Relaxed structures: Pnma PdSi(011) on Cmcm LaRh(010)

3 cells of PdSi(011) on 7 of LaRh(010), with [1-11] along [201]; the film is strained by +0.9% and −4.6% in the plane and +1.8% along its normal. The learned potential PET-MAD placed the film on the substrate, for up to three pairs of terminations. DFT then relaxed up to 6 Å on each side of the interface, with the rest of the substrate held and the rest of the film rigid, and the same atoms of each slab alone.

The interface (28 La, 48 Pd, 28 Rh and 48 Si atoms), relaxed in r2SCAN+rVV10:
152
Lattice="-7.9319 4.0978 0 -3.966 -12.2935 0 0 0 34.56" pbc="T T F"
La -9.92 -7.168 6.571
La -5.954 -7.168 6.571
La -9.92 -3.07 6.571
La -5.954 -3.07 6.571
La -1.988 -3.07 6.571
La -5.954 1.028 6.571
La -1.988 1.028 6.571
Rh -7.944 -9.222 7.144
Rh -3.978 -9.222 7.144
Rh -7.944 -5.124 7.144
Rh -3.978 -5.124 7.144
Rh -7.944 -1.026 7.144
Rh -3.978 -1.026 7.144
Rh -7.944 3.072 7.144
Rh -3.966 -11.269 9.15
Rh -7.932 -7.171 9.15
Rh -3.966 -7.171 9.15
Rh -7.932 -3.073 9.15
Rh -3.966 -3.073 9.15
Rh -7.932 1.025 9.15
Rh -3.966 1.025 9.15
La -5.954 -9.217 9.673
La -9.92 -5.119 9.673
La -5.954 -5.119 9.673
La -1.988 -5.119 9.673
La -5.954 -1.022 9.673
La -1.988 -1.022 9.673
La -5.954 3.076 9.673
La -4.032 -11.264 12.064
La -3.988 -7.122 12.109
La -7.85 -7.266 12.209
La -7.873 -2.991 12.184
La -4.018 -2.999 12.27
La -7.941 1.037 12.26
La -3.992 1.076 12.296
Rh -9.766 -5.086 12.586
Rh -5.982 -9.161 12.837
Rh -5.914 -5.206 12.847
Rh -1.989 -5.138 12.763
Rh -2.094 -0.801 12.864
Rh -6.027 2.911 12.879
Rh -5.957 -0.895 13.001
Rh -2.102 -3.014 14.5
Rh -9.749 -7.218 14.563
Rh -9.793 -2.958 14.771
Rh -5.977 -3.042 14.815
La -3.472 -9.158 14.916
Rh -5.939 -10.702 15.154
Rh -5.874 -7.558 15.175
La -7.744 -5.174 15.275
La -0.34 -0.485 15.262
Rh -6.503 1.197 15.252
La -4.066 -5.295 15.386
La -8.027 -0.992 15.535
La -8.265 -9.434 15.608
La -4.263 -0.866 15.743
Si -2.296 -2.869 16.748
Si -9.533 -7.053 16.892
Si -5.417 -9.078 17.067
Si -9.906 -3.354 17.153
Si -6.154 -3.298 17.16
Si -7.546 1.702 17.391
Pd -7.045 -7.456 17.855
Pd -10.921 -5.472 18.033
Pd -1.499 -0.905 18.144
Pd -4.041 -4.086 18.203
Pd -5.431 1.19 18.199
Pd -4.246 -7.088 18.26
Pd -8.091 -2.189 18.329
Pd -6.789 -10.405 18.449
Pd -8.153 -4.92 18.369
Pd -10.75 -8.411 18.473
Pd -1.353 -3.71 18.696
Pd -5.402 -1.628 18.674
Si -5.902 -5.501 19.006
Si -3.594 -0.25 19.148
Si -4.619 -11.063 19.155
Si -2.45 -5.786 19.165
Si -8.978 -7.008 19.29
Si -7.099 -0.143 19.282
Si -7.12 -8.657 20.076
Si -3.639 -8.727 20.215
Si -6.225 2.177 20.242
Si -4.943 -3.352 20.311
Si -1.864 -1.851 20.308
Si -8.466 -3.274 20.368
Pd -5.396 -7.273 21.03
Pd -9.345 -5.324 21.085
Pd -2.74 -3.951 21.127
Pd -4.025 1.571 21.076
Pd -8.011 3.651 21.105
Pd -6.723 -1.825 21.163
Pd -5.287 -10.117 21.401
Pd -6.62 -4.696 21.414
Pd -3.992 -1.299 21.427
Pd -7.944 0.803 21.433
Pd -9.248 -8.14 21.459
Pd -2.673 -6.785 21.451
Si -7.484 -6.758 22.272
Si -11.04 -6.635 22.277
Si -4.431 -5.298 22.287
Si -8.854 -1.268 22.295
Si -2.233 0.108 22.266
Si -5.725 0.222 22.265
Si -8.654 -9.856 23.29
Si -5.572 -8.353 23.291
Si -9.976 -4.392 23.29
Si -3.366 -3.026 23.29
Si -6.893 -2.889 23.291
Si -8.215 2.574 23.291
Pd -6.447 -10.427 24.107
Pd -10.415 -8.352 24.113
Pd -3.805 -6.986 24.113
Pd -7.769 -4.963 24.107
Pd -5.127 -1.522 24.113
Pd -9.091 0.5 24.107
Pd -3.74 -9.82 24.468
Pd -7.697 -7.837 24.464
Pd -5.062 -4.356 24.468
Pd -9.019 -2.373 24.464
Pd -2.409 -1.007 24.464
Pd -6.384 1.108 24.468
Si -4.614 -11.897 25.283
Si -5.936 -6.433 25.283
Si -9.45 -6.32 25.274
Si -2.84 -4.954 25.274
Si -7.258 -0.969 25.283
Si -4.162 0.51 25.274
Si -7.156 -9.542 26.378
Si -4.083 -8.069 26.384
Si -8.478 -4.078 26.378
Si -1.868 -2.712 26.378
Si -5.405 -2.605 26.384
Si -6.727 2.858 26.384
Pd -8.941 -7.995 27.044
Pd -2.331 -6.629 27.044
Pd -3.653 -1.165 27.044
Pd -4.947 -10.186 27.058
Pd -6.269 -4.722 27.058
Pd -7.591 0.742 27.058
Pd -10.233 -5.454 27.346
Pd -3.623 -4.088 27.346
Pd -4.945 1.376 27.346
Pd -6.276 -7.502 27.378
Pd -7.598 -2.038 27.378
Pd -0.988 -0.672 27.378
Si -11.068 -7.56 28.166
Si -4.458 -6.194 28.166
Si -8.022 -5.957 28.155
Si -5.78 -0.73 28.166
Si -9.344 -0.494 28.155
Si -2.734 0.872 28.155

The strained slab of Pnma PdSi(011) alone (48 Pd and 48 Si atoms), relaxed in r2SCAN+rVV10:
96
Lattice="-7.9319 4.0978 0 -3.966 -12.2935 0 0 0 24" pbc="T T F"
Si -5.078 -9.118 6.546
Si -8.629 -8.901 6.525
Si -6.4 -3.654 6.546
Si -9.951 -3.437 6.525
Si -3.341 -2.072 6.525
Si -7.722 1.81 6.546
Pd -6.836 -7.585 7.391
Pd -10.805 -5.516 7.433
Pd -4.195 -4.15 7.433
Pd -8.158 -2.121 7.391
Pd -1.548 -0.755 7.391
Pd -5.517 1.314 7.433
Pd -6.835 -10.371 7.653
Pd -10.783 -8.457 7.668
Pd -4.173 -7.091 7.668
Pd -8.157 -4.907 7.653
Pd -1.547 -3.541 7.653
Pd -5.495 -1.627 7.668
Si -4.625 -11.013 8.367
Si -9.039 -7.011 8.351
Si -2.429 -5.645 8.351
Si -5.947 -5.549 8.367
Si -3.751 -0.182 8.351
Si -7.269 -0.086 8.367
Si -7.175 -8.683 9.47
Si -3.675 -8.735 9.485
Si -4.997 -3.272 9.485
Si -8.497 -3.219 9.47
Si -1.887 -1.853 9.47
Si -6.319 2.192 9.485
Pd -5.439 -7.248 10.306
Pd -9.391 -5.272 10.307
Pd -2.781 -3.906 10.307
Pd -6.761 -1.784 10.306
Pd -0.151 -0.418 10.306
Pd -4.103 1.558 10.307
Pd -5.347 -10.104 10.635
Pd -9.312 -8.103 10.627
Pd -2.702 -6.737 10.627
Pd -6.669 -4.641 10.635
Pd -4.024 -1.274 10.627
Pd -7.991 0.823 10.635
Si -7.567 -6.708 11.475
Si -11.077 -6.613 11.481
Si -4.467 -5.247 11.481
Si -8.889 -1.245 11.475
Si -2.279 0.121 11.475
Si -5.789 0.217 11.481
Si -8.717 -9.826 12.49
Si -5.635 -8.324 12.491
Si -10.04 -4.363 12.49
Si -3.43 -2.997 12.49
Si -6.957 -2.86 12.491
Si -8.279 2.604 12.491
Pd -6.511 -10.398 13.308
Pd -10.478 -8.322 13.314
Pd -3.868 -6.957 13.314
Pd -7.833 -4.934 13.308
Pd -1.223 -3.568 13.308
Pd -5.19 -1.493 13.314
Pd -3.804 -9.791 13.669
Pd -7.761 -7.807 13.665
Pd -5.126 -4.327 13.669
Pd -9.083 -2.343 13.665
Pd -2.473 -0.977 13.665
Pd -6.447 1.137 13.669
Si -4.677 -11.867 14.483
Si -5.999 -6.404 14.483
Si -9.513 -6.29 14.474
Si -2.903 -4.925 14.474
Si -7.321 -0.94 14.483
Si -4.225 0.539 14.474
Si -7.22 -9.513 15.578
Si -4.147 -8.04 15.585
Si -8.542 -4.049 15.578
Si -1.932 -2.683 15.578
Si -5.469 -2.576 15.585
Si -6.791 2.888 15.585
Pd -9.005 -7.965 16.244
Pd -2.395 -6.599 16.244
Pd -3.717 -1.135 16.244
Pd -5.011 -10.156 16.258
Pd -6.333 -4.693 16.258
Pd -7.655 0.771 16.258
Pd -10.297 -5.424 16.547
Pd -3.687 -4.059 16.547
Pd -5.009 1.405 16.547
Pd -6.34 -7.473 16.579
Pd -7.662 -2.009 16.579
Pd -1.052 -0.643 16.579
Si -11.132 -7.531 17.366
Si -4.522 -6.165 17.366
Si -8.086 -5.928 17.355
Si -1.476 -4.562 17.355
Si -5.844 -0.701 17.366
Si -2.798 0.902 17.355
